Relaxed crystal structures

Ni2CoSe4 (C2/m), relaxed in r2SCAN:
{"group": "C2/m", "cell": {"a": 11.957, "b": 3.628, "c": 6.164, "beta": 119.15}, "sites": [["Ni", "4i", 0.2649, 0, 0.285], ["Co", "2a", 0, 0, 0], ["Se", "4i", 0.117, 0, 0.4489], ["Se", "4i", 0.3681, 0, 0.0246]]}

NiFe2Se4 (C2/m), relaxed in r2SCAN:
{"group": "C2/m", "cell": {"a": 12.761, "b": 3.584, "c": 6.346, "beta": 118.26}, "sites": [["Ni", "2a", 0, 0, 0], ["Fe", "4i", 0.2533, 0, 0.297], ["Se", "4i", 0.1098, 0, 0.4426], ["Se", "4i", 0.3659, 0, 0.0215]]}

Fe2ScSe4 (P-1), relaxed in r2SCAN:
{"group": "P-1", "cell": {"a": 3.872, "b": 6.373, "c": 6.918, "alpha": 65.43, "beta": 77.11, "gamma": 86.29}, "sites": [["Fe", "2i", 0.3638, 0.3163, 0.4605], ["Sc", "1a", 0, 0, 0], ["Se", "2i", 0.0931, 0.4597, 0.75], ["Se", "2i", 0.3958, 0.0392, 0.262]]}

MgFe2Se4 (P-1), relaxed in r2SCAN:
{"group": "P-1", "cell": {"a": 3.942, "b": 6.352, "c": 6.859, "alpha": 66.05, "beta": 76.9, "gamma": 83.17}, "sites": [["Fe", "2i", 0.3928, 0.3059, 0.4461], ["Mg", "1a", 0, 0, 0], ["Se", "2i", 0.1094, 0.4672, 0.7335], ["Se", "2i", 0.4069, 0.0414, 0.2559]]}

TiV2Se4 (C2/m), relaxed in r2SCAN:
{"group": "C2/m", "cell": {"a": 13.369, "b": 3.698, "c": 6.417, "beta": 118.92}, "sites": [["Ti", "2a", 0, 0, 0], ["V", "4i", 0.2549, 0, 0.2816], ["Se", "4i", 0.117, 0, 0.4508], ["Se", "4i", 0.3694, 0, 0.0325]]}
